Relaxed crystal structures

Ti3PbN (Cmcm), relaxed in r2SCAN:
{"group": "Cmcm", "cell": {"a": 3.161, "b": 11.791, "c": 8.328}, "sites": [["Ti", "4c", 0, 0.0323, 0.25], ["Ti", "8f", 0, 0.3905, 0.0419], ["Pb", "4c", 0, 0.7421, 0.25], ["N", "4a", 0, 0, 0]]}

Zr3BiN (Cmcm), relaxed in r2SCAN:
{"group": "Cmcm", "cell": {"a": 3.584, "b": 12.025, "c": 8.803}, "sites": [["Zr", "4c", 0, 0.045, 0.25], ["Zr", "8f", 0, 0.3816, 0.047], ["Bi", "4c", 0, 0.7447, 0.25], ["N", "4a", 0, 0, 0]]}
